Relaxed structures: amorphous Hf83Sr9La8 oxide

A learned potential made each cell by melting and quenching, and DFT then relaxed it at 0 K.

A cell of the glass, with its volume free (Hf29La2O64Sr3), relaxed in r2SCAN+rVV10:
98
Lattice="11.0103 0 0 0 11.0103 0 0 0 11.0103" pbc="T T T"
O 2.621 3.881 0.048
O 2.781 1.368 0.1
Sr 6.973 5.463 0.46
Hf 4.053 10.763 0.494
O 10.684 3.712 0.587
O 7.155 8.228 0.764
Hf 1.28 2.506 0.934
O 4.776 6.246 0.926
O 6.028 0.103 0.97
O 8.485 1.822 1.022
Hf 9.243 8.393 1.167
O 2.255 7.058 1.334
Hf 6.428 2.132 1.379
O 4.555 9 1.553
O 0.192 9.107 1.563
O 0.344 0.899 1.845
O 8.66 6.584 2.049
Sr 10.885 5.451 2.18
O 3.079 0.005 2.34
O 6.657 3.902 2.331
Hf 6.381 9.493 2.28
O 8.428 9.998 2.264
Hf 9.44 0.722 2.471
Hf 3.944 7.244 2.528
O 4.784 2.136 2.575
O 1.324 3.425 2.736
Hf 1.218 10.32 2.959
O 3.968 5.455 3.442
O 6.123 7.668 3.427
O 5.805 10.812 3.705
Hf 5.115 3.853 3.752
O 8.9 1.9 3.918
Hf 3.945 0.902 4.044
Hf 7.905 6.352 3.952
O 10.599 10.886 3.96
O 9.169 4.843 4.241
O 1.117 8.748 4.245
O 3.698 8.388 4.321
O 9.289 7.832 4.356
O 0.91 5.688 4.457
O 3.416 2.854 4.649
O 2.14 0.114 4.676
Hf 1.587 3.769 4.682
O 6.598 4.847 4.735
O 6.193 2.306 4.902
Hf 8.029 3.377 5.062
O 8.328 10.432 5.098
Hf 0.069 7.305 5.252
O 0.234 2.489 5.543
Hf 5.309 7.831 5.476
Hf 6.632 0.369 5.585
Hf 10.028 0.641 5.696
O 4.465 0.097 5.844
Hf 2.495 9.426 5.818
O 7.226 7.032 5.854
Hf 8.448 8.69 6.201
O 4.666 6.116 6.283
O 6.363 9.365 6.283
O 8.343 1.62 6.394
O 1.422 7.915 6.619
O 1.732 4.346 6.71
O 10.162 9.861 6.696
O 9.817 7.128 6.808
O 4.019 8.548 6.937
O 7.956 3.954 7.014
La 2.754 6.299 7.496
O 6.339 0.597 7.626
Hf 0.717 2.812 7.58
O 2.584 10.497 7.643
O 11.004 0.9 7.652
La 6.251 5.326 7.682
Hf 4.707 10.374 7.857
Hf 7.377 2.299 8.16
O 5.499 3.071 8.21
O 8.219 9.219 8.155
O 2.344 2.239 8.544
Hf 9.778 10.421 8.717
O 10.478 3.698 8.752
Sr 9.719 5.966 8.85
O 8.698 1.097 9.185
O 4.137 5.073 9.212
O 7.339 6.714 9.313
Hf 1.87 0.302 9.364
O 4.198 0.612 9.43
O 5.367 9.247 9.413
O 0.456 9.678 9.467
Hf 4.02 2.82 9.591
O 7.945 3.656 9.737
O 1.959 6.83 9.695
Hf 7.167 8.626 9.785
O 0.297 1.44 10.254
Hf 9.576 2.614 10.339
O 8.96 9.522 10.494
O 2.59 9.725 10.654
O 5.502 2.886 10.919
Hf 3.2 5.734 10.876
Hf 1.131 8.286 10.866
O 10.41 7.178 10.965

A cell of the glass, with its volume free (Hf28La4O65Sr3), relaxed in r2SCAN+rVV10:
100
Lattice="11.01 0 0 0 11.01 0 0 0 11.01" pbc="T T T"
Hf 0.013 5.576 0.053
O 9.91 9.226 0.178
O 8.972 2.253 0.307
Hf 2.48 7.82 0.266
Hf 8.214 8.304 0.331
O 0.575 3.572 0.426
Hf 7.435 3.824 0.489
Hf 7.398 0.471 0.703
O 2.737 0.924 0.726
O 3.654 3.446 0.699
Hf 4.251 5.348 0.853
O 2.117 5.875 0.928
O 1.682 9.447 1.028
Hf 10.952 10.565 1.12
O 6.202 5.215 1.308
O 4.213 7.56 1.253
O 9.066 4.512 1.442
O 5.505 0.706 1.64
Hf 1.983 2.602 1.555
O 7.135 9.572 1.645
O 9.051 0.273 1.88
O 10.926 6.196 2.086
O 0.411 1.378 2.328
O 8.451 7.63 2.35
O 7.364 2.518 2.381
Hf 9.435 2.511 2.481
Sr 3.638 10.207 2.494
O 3.777 5.314 2.938
O 3.75 2.178 3.005
Hf 1.718 5.755 2.952
O 1.604 3.765 3.11
Hf 9.192 5.756 3.121
O 10.687 9.85 3.136
La 5.741 7.166 3.282
Hf 8.475 9.713 3.269
Hf 5.73 1.684 3.462
O 1.91 7.594 3.716
O 9.693 3.976 3.842
O 7.254 0.202 3.938
Hf 0.451 0.612 4.34
O 9.589 1.437 4.26
Hf 3.239 3.558 4.495
O 7.558 5.976 4.486
O 4.168 8.611 4.515
O 7.106 8.659 4.54
Hf 0.317 8.484 4.623
O 4.841 0.226 4.656
O 5.347 3.32 4.705
O 10.154 6.72 4.73
O 1.768 10.09 4.742
O 1.903 1.887 4.814
O 2.095 5.356 4.977
O 9.474 9.206 5.224
O 4.869 6.088 5.317
Hf 3.165 7.09 5.525
Hf 6.712 10.343 5.764
Hf 6.413 4.786 5.876
Hf 3.569 10.24 5.915
Hf 8.337 7.503 5.967
Hf 9.262 2.082 6.217
O 10.965 0.685 6.312
O 7.81 3.419 6.279
O 1.153 7.77 6.279
O 10.89 3.27 6.501
O 7.868 0.631 6.646
O 2.947 3.436 6.582
La 0.244 5.429 6.64
Hf 1.499 2.042 6.88
O 3.482 8.494 7.047
O 7.307 6.161 7.145
O 7.451 8.943 7.122
O 5.24 10.52 7.099
O 2.641 0.41 7.21
O 5.417 4.302 7.526
O 9.654 6.998 7.544
O 2.468 5.97 7.578
Sr 6.608 2.254 8.255
Hf 1.816 7.909 8.263
Sr 9.464 10.264 8.264
O 9.298 1.883 8.352
Hf 3.703 4.37 8.359
O 0.757 9.513 8.52
O 1.242 2.34 8.841
La 5.575 9.069 8.908
Hf 8.408 6.057 8.96
O 4.095 2.58 9.203
O 10.28 4.674 9.323
La 2.187 0.039 9.483
O 7.537 4.388 9.62
O 3.185 8.628 9.625
Hf 10.445 2.569 9.803
O 7.181 7.493 9.773
O 4.054 5.625 9.911
O 1.061 6.979 9.963
O 4.65 10.947 9.978
O 7.578 10.234 10.172
O 0.062 0.7 10.52
O 6.488 2.129 10.747
O 9.315 6.632 10.754
Hf 4.517 1.658 10.947

A cell of the glass, with its volume free (Hf29La2O64Sr3), relaxed in r2SCAN+rVV10:
98
Lattice="10.8353 0 0 0 10.8353 0 0 0 10.8353" pbc="T T T"
O 6.204 0.153 0.118
O 1.38 2.833 0.101
O 10.133 10.448 0.126
Hf 4.021 0.082 0.184
O 1.994 10.65 0.164
O 2.326 7.733 0.448
O 7.476 8.648 0.4
O 9.661 2.151 0.491
Hf 3.403 3.444 0.644
Hf 8.333 3.759 0.72
Hf 0.567 1.131 0.834
Sr 0.555 5.954 0.835
O 4.749 6.95 1.313
O 7.335 5.473 1.396
O 9.297 7.037 1.575
O 8.183 0.036 1.723
O 0.404 8.754 1.676
Hf 9.279 9.116 1.685
O 4.375 9.714 1.801
O 3.866 1.57 1.886
O 5.027 3.974 1.863
O 2.283 4.616 1.885
Hf 6.401 9.8 1.955
O 9.763 4.325 2.086
O 7.527 2.685 2.257
Hf 3.244 8.076 2.254
O 0.684 1.063 2.725
Hf 5.692 2.255 2.779
Hf 5.457 5.778 2.753
O 7.524 8.519 2.978
Hf 8.717 5.727 3.095
O 1.697 6.908 3.22
O 2.285 9.488 3.344
O 6.012 0.345 3.354
Sr 9.563 2.189 3.713
O 9.685 9.559 3.681
Hf 2.129 4.977 3.807
O 4.494 7.46 3.796
Hf 0.597 8.543 3.884
La 2.613 0.78 4.031
O 6.963 6.007 3.994
O 4.052 4.947 4.188
O 1.723 3.07 4.304
O 9.779 7.02 4.386
O 5.533 2.757 4.644
O 9.127 4.386 4.643
Hf 8.265 8.518 4.891
O 0.903 5.302 5.484
O 6.425 8.954 5.458
O 0.918 9.465 5.611
Sr 5.984 0.504 5.793
Hf 4.689 7.964 5.762
O 3.763 9.761 5.89
O 0.097 1.576 5.989
Hf 4.623 4.02 5.996
Hf 9.672 5.517 6.116
O 3.329 2.11 6.168
Hf 1.376 3.155 6.324
O 5.368 5.871 6.417
O 8.991 9.734 6.412
O 8.314 7.133 6.479
O 8.056 1.601 6.615
O 2.859 7.385 6.552
O 2.893 4.575 6.899
O 10.704 7.075 7.198
Hf 2.145 9.306 7.152
Hf 9.76 0.653 7.287
O 10.808 4.308 7.416
O 8.066 4.703 7.376
O 5.574 3.017 7.528
Hf 1.589 6.09 7.534
Hf 6.819 6.401 7.704
O 5.446 8.033 7.843
Hf 7.549 2.9 8.043
Hf 9.53 8.475 7.991
O 5.444 0.32 8.148
Hf 3.715 1.624 8.157
O 1.701 2.519 8.281
O 0.121 9.942 8.295
O 2.784 10.782 8.32
O 9.604 2.157 8.657
O 7.78 7.926 8.812
O 1.896 7.977 8.762
O 8.194 10.542 8.91
Hf 6.242 9.591 9.048
Hf 0.257 3.563 9.335
O 1.305 5.312 9.374
O 6.597 5.893 9.612
La 4.063 6.822 9.866
O 10.067 7.834 9.989
O 3.958 1.898 10.128
O 7.391 2.578 10.063
O 3.888 4.643 10.106
O 4.566 9.227 10.05
O 9.4 4.928 10.218
Hf 0.932 8.973 10.369
Hf 8.266 0.742 10.637
Hf 8.168 6.812 10.632

A cell of the glass, with its volume free (Hf29La2O65Sr4), relaxed in r2SCAN+rVV10:
100
Lattice="10.9931 0 0 0 10.9931 0 0 0 10.9931" pbc="T T T"
O 9.557 1.277 0.04
O 4.225 9.765 0.08
Hf 6.199 9.448 0.235
Sr 5.15 2.126 0.258
Hf 0.379 0.3 0.6
O 6.666 7.553 0.565
O 1.375 9.557 0.605
O 10.18 3.65 0.688
O 1.536 1.965 0.76
O 7.475 2.679 1.023
Hf 3.279 5.329 0.953
O 10.645 7.281 0.98
O 6.689 0.258 1.152
O 1.466 4.757 1.365
O 9.76 10.297 1.571
Hf 8.495 1.079 1.896
O 2.419 7.118 1.9
O 3.859 3.461 1.994
O 4.957 5.813 2.048
O 4.015 0.759 2.13
O 5.619 9.141 2.293
La 3.207 9.488 2.257
Hf 6.45 7.113 2.544
Hf 10.229 8.474 2.467
O 0.703 0.619 2.663
Hf 2.393 1.992 2.728
Sr 10.484 4.509 2.795
Hf 5.791 0.37 3.042
O 8.323 7.959 2.965
O 9.071 2.427 3.254
O 6.205 2.324 3.447
O 1.134 8.948 3.424
O 6.911 5.15 3.506
O 7.705 10.91 3.546
Hf 4.953 4.164 3.59
O 10.91 6.799 3.719
O 1.27 3.228 3.801
Hf 2.045 6.839 3.904
O 3.353 5.25 4.211
O 2.487 0.411 4.34
Hf 7.758 3.404 4.427
O 9.85 9.664 4.372
Hf 0.639 10.569 4.445
O 3.748 2.65 4.547
O 6.179 7.832 4.492
O 3.332 8.176 4.556
Hf 7.905 9.161 4.668
O 5.027 10.569 4.675
O 9.197 4.809 5.23
Hf 2.193 3.808 5.504
O 6.021 3.956 5.623
O 1.34 5.721 5.584
Hf 10.346 6.64 5.692
Hf 3.899 0.884 5.792
Hf 4.788 8.717 5.825
O 8.712 7.738 5.878
O 8.119 2.514 6.174
Sr 6.879 6.131 6.185
O 0.403 3.212 6.438
O 6.722 9.465 6.404
O 0.717 10.795 6.525
O 0.619 8.001 6.595
O 2.524 1.979 6.784
O 3.81 10.147 6.993
Hf 9.561 3.77 7.13
O 4.653 7.215 7.116
O 5.02 1.794 7.169
O 3.142 4.435 7.28
Hf 6.572 2.975 7.511
O 10.241 5.758 7.481
Hf 0.728 1.532 7.637
O 9.791 1.797 7.825
La 2.407 6.497 7.818
O 9.255 9.987 7.819
O 7.771 4.575 7.896
Hf 0.236 9.332 8.022
Hf 7.516 9.006 8.192
Hf 3.53 2.893 8.576
O 7.953 7.18 8.585
O 2.083 8.859 8.968
O 7.607 2.008 9.147
O 1.511 2.619 9.085
O 5.387 3.672 9.057
O 5.639 9.066 9.108
Hf 3.799 9.995 9.103
Hf 9.033 0.546 9.215
O 10.084 3.978 9.199
O 0.205 0.097 9.328
O 3.759 0.948 9.376
Hf 9.656 6.151 9.37
O 10.623 8.014 9.427
Sr 5.999 6.1 9.674
O 0.764 5.796 9.846
O 7.769 10.095 9.935
O 3.158 4.01 10.354
O 3.18 6.743 10.4
Hf 8.554 3.438 10.563
Hf 0.89 3.811 10.622
O 8.199 5.37 10.583
Hf 1.294 7.616 10.833

A cell of the glass, with its volume free (Hf28La4O65Sr3), relaxed in r2SCAN+rVV10:
100
Lattice="11.0993 0 0 0 11.0993 0 0 0 11.0993" pbc="T T T"
Hf 10.246 3.054 0.074
O 9.717 6.16 0.083
O 5.471 8.563 0.188
O 6.918 5.572 0.27
Hf 9.008 8.087 0.314
Hf 10.143 10.964 0.356
Hf 2.384 0.238 0.511
O 2.65 9.232 0.457
O 0.713 4.177 0.837
O 2.833 2.195 0.969
Hf 7.128 3.62 1.064
O 6.321 1.726 1.161
Sr 6.769 10.495 1.201
Hf 5.999 6.969 1.32
Hf 0.993 8.534 1.355
O 9.22 4.041 1.478
O 4.102 6.378 1.517
O 10.924 1.798 1.574
O 5.114 3.866 1.567
O 1.489 6.574 1.575
O 0.689 10.537 1.723
O 7.623 8.166 1.806
Hf 10.579 5.602 1.894
O 10.293 7.792 2.084
O 9.172 10.914 2.141
O 3.375 0.16 2.331
Hf 4.622 1.836 2.253
Hf 1.479 2.951 2.429
O 7.215 3.867 2.99
Hf 3.022 6.881 3.109
O 2.125 8.825 3.132
O 3.317 3.299 3.294
O 6.241 6.333 3.284
Hf 10.644 0.529 3.364
O 0.58 4.456 3.428
Hf 5.323 4.391 3.54
O 5.562 11.093 3.481
O 9.522 5.844 3.694
O 1.175 1.641 3.88
O 4.482 8.174 3.898
Hf 3.767 10.043 3.917
La 8.694 8.021 4.007
O 5.408 2.401 4.189
O 1.389 6.827 4.27
O 3.87 5.629 4.446
O 10.469 9.921 4.59
O 9.563 1.296 4.824
Sr 8.452 3.492 4.969
Hf 11.071 5.606 5.045
Hf 0.959 8.636 5.007
Hf 5.545 6.839 5.25
O 2.214 10.243 5.225
Hf 5.921 0.754 5.386
O 6.077 4.803 5.577
O 10.499 7.467 5.733
O 7.143 7.891 5.706
La 2.857 3.123 5.768
O 4.546 10.505 5.819
O 7.549 10.915 6.043
O 10.183 4.362 6.278
O 1.588 5.212 6.399
Hf 9.596 10.98 6.364
O 1.874 8.075 6.729
O 4.948 1.913 6.829
O 4.528 7.445 6.811
O 1.126 2.684 7.101
O 7.568 2.786 7.165
Hf 2.803 10.009 7.229
O 0.528 10.623 7.209
Hf 5.88 3.92 7.501
O 3.904 4.525 7.526
O 9.225 9.324 7.457
Hf 3.01 6.362 7.619
O 9.696 1.167 7.933
Hf 0.272 4.49 7.913
La 7.004 8.983 7.853
O 2.791 0.78 8.093
O 6.753 5.46 8.316
Hf 0.701 1.213 8.367
O 9.891 5.798 8.449
La 11.009 8.097 8.376
O 4.633 9.865 8.366
O 6.779 0.251 8.814
Hf 4.843 0.911 8.805
Hf 7.962 1.873 8.913
O 1.431 5.897 8.888
O 2.15 9.16 8.948
O 5.842 2.653 9.237
O 0.109 3.085 9.376
O 3.802 6.922 9.456
Hf 8.262 5.638 9.567
O 8.094 7.647 9.646
Hf 3.889 8.825 10.011
O 8.335 3.612 10.152
O 0.801 0.552 10.326
O 4.1 0.162 10.55
O 9.187 1.387 10.593
O 10.868 8.92 10.829
O 8.552 9.945 10.822
Sr 2.839 5.116 10.934

A cell of the glass, with its volume free (Hf29La2O64Sr3), relaxed in r2SCAN+rVV10:
98
Lattice="10.7891 0 0 0 10.7891 0 0 0 10.7891" pbc="T T T"
Hf 5.276 2.269 0.166
Hf 5.328 6.113 0.248
Hf 2.341 3.69 0.295
Hf 9.004 10.264 0.362
Sr 10.53 6.265 0.495
O 9.234 8.285 0.464
O 2.787 10.126 0.484
O 7.252 6.426 0.723
O 6.227 4.035 0.828
O 9.003 4.371 0.832
O 9.213 1.54 0.946
O 1.012 2.357 0.994
Hf 4.776 9.876 1.049
O 5.683 0.827 1.516
O 0.048 10.593 1.462
O 3.713 2.854 1.648
O 1.526 4.988 1.552
O 1.716 7.832 1.682
O 4.361 5.985 2.038
Hf 7.915 7.887 2.124
O 8.041 9.934 2.08
Hf 1.693 9.844 2.216
O 5.883 8.666 2.334
Hf 7.907 4.724 2.524
Hf 10.606 1.755 2.56
Hf 2.423 6.305 2.647
O 9.361 6.468 2.682
O 3.71 9.987 2.791
O 1.794 1.059 3.109
O 8.789 2.872 3.141
La 7.308 0.935 3.246
O 6.828 6.362 3.172
Hf 3.291 2.322 3.554
O 6.138 3.944 3.696
O 9.774 0.633 4.031
O 1.051 9.126 4.023
O 0.362 3.279 4.106
O 3.239 4.474 4.065
Hf 5.215 5.773 4.112
Hf 4.843 8.901 4.06
O 3.54 7.256 4.18
O 1.144 6.274 4.349
O 8.713 8.469 4.332
O 4.936 1.636 4.495
O 8.582 4.947 4.49
Hf 9.754 6.613 4.765
O 6.218 10.138 4.839
Hf 9.342 3.22 5.21
O 5.865 7.509 5.171
Hf 10.252 9.868 5.179
Hf 1.554 4.366 5.319
O 7.762 1.861 5.444
O 2.49 2.41 5.471
Hf 2.072 8.038 5.502
Hf 6.254 3.198 5.613
O 3.544 9.553 5.558
Hf 7.281 8.727 6.04
O 10.465 4.998 6.099
O 5.557 5.077 6.134
O 0.097 7.977 6.077
Hf 4.69 0.437 6.235
O 8.433 6.951 6.341
O 0.79 10.679 6.384
O 8.81 9.918 6.671
O 7.82 3.923 6.805
O 10.306 2.419 6.87
O 2.637 6.671 6.905
O 5.352 2.214 7.048
Hf 1.428 1.609 7.057
O 1.667 3.888 7.3
O 6.129 10.301 7.303
Hf 7.187 5.801 7.434
O 3.21 0.623 7.53
O 6.726 7.808 7.877
La 8 1.194 7.966
Sr 4.022 4.241 7.962
Hf 10.557 4.522 8.143
Sr 9.842 8.322 8.387
O 3.78 8.755 8.512
O 8.744 5.574 8.784
O 0.553 6.301 8.808
Hf 2.402 7.188 8.813
Hf 5.783 9.2 9.006
O 1.361 1.208 9.107
O 9.249 3.094 9.126
O 1.327 8.876 9.15
O 6.097 5.292 9.163
Hf 2.685 10.386 9.272
O 9.713 0.297 9.385
O 6.807 2.416 9.676
O 0.791 3.832 9.768
O 4.747 0.07 9.929
O 3.768 2.912 9.855
O 7.361 10.016 9.907
O 3.363 5.795 10.007
Hf 7.754 4.204 10.104
Hf 10.564 1.983 10.197
O 5.158 8.115 10.68
